Relaxed surfaces of Ba2VSi2O8 (P4bm)

Miller indices refer to the conventional cell with roughly a = 8.5 Å, c = 5.2 Å. A slab's termination, or an adsorbate's site, needn't be the most stable one. Unless it was free, the lattice is the bulk crystal's, which may come from another functional.

A (100) slab (4 Ba, 16 O, 4 Si and 2 V atoms), relaxed in r2SCAN with the first 10 atoms held:
26
Lattice="5.2286 0 0 0 8.5031 0 0 0 25.0611" pbc="T T F"
O 1.818 6.756 9.814
O 4.103 5.345 10.248
Si 2.509 5.354 10.257
Ba 0.01 2.792 10.614
O 1.818 0.659 10.901
O 1.818 4.911 11.659
Ba 0.01 7.043 11.946
Si 2.509 1.102 12.304
O 4.103 1.093 12.313
O 1.818 2.505 12.747
O 2.006 3.915 6.756
Ba 0.065 5.267 7.617
Si 2.608 3.148 8.009
O 4.192 3.158 8.215
O 2.035 1.601 8.348
V 2.506 0.108 9.282
O 1.947 4.108 9.286
O 4.105 8.367 9.358
O 4.104 4.113 13.204
V 2.506 4.359 13.278
O 1.947 8.359 13.274
O 2.033 5.853 14.212
O 4.191 7.408 14.346
Si 2.608 7.399 14.552
Ba 0.063 1.014 14.944
O 2.006 8.166 15.805

A (100) slab (4 Ba, 16 O, 4 Si and 2 V atoms, net moment 2 μB), relaxed in r2SCAN with the first 8 atoms held:
26
Lattice="5.2286 0 0 0 8.5031 0 0 0 25.0611" pbc="T T F"
O 2.006 3.915 6.756
Ba 0.065 5.267 7.617
Si 2.608 3.148 8.009
O 4.192 3.158 8.215
O 2.035 1.601 8.348
V 2.506 0.108 9.282
O 1.947 4.108 9.286
O 4.105 8.367 9.358
O 1.835 6.752 9.49
Si 2.541 5.399 10.113
O 4.13 5.405 10.099
Ba 5.193 2.788 10.657
O 1.913 0.772 10.97
O 1.891 5.118 11.599
Ba 5.187 7.062 11.845
Si 2.567 1.079 12.457
O 4.16 1.088 12.453
O 4.166 4.227 12.911
O 1.916 2.477 13.059
V 2.575 4.38 13.196
O 1.973 8.269 13.298
O 2.064 5.766 14.262
O 4.239 7.298 14.307
Si 2.661 7.3 14.559
Ba 0.107 0.865 15.047
O 2.121 8.08 15.835
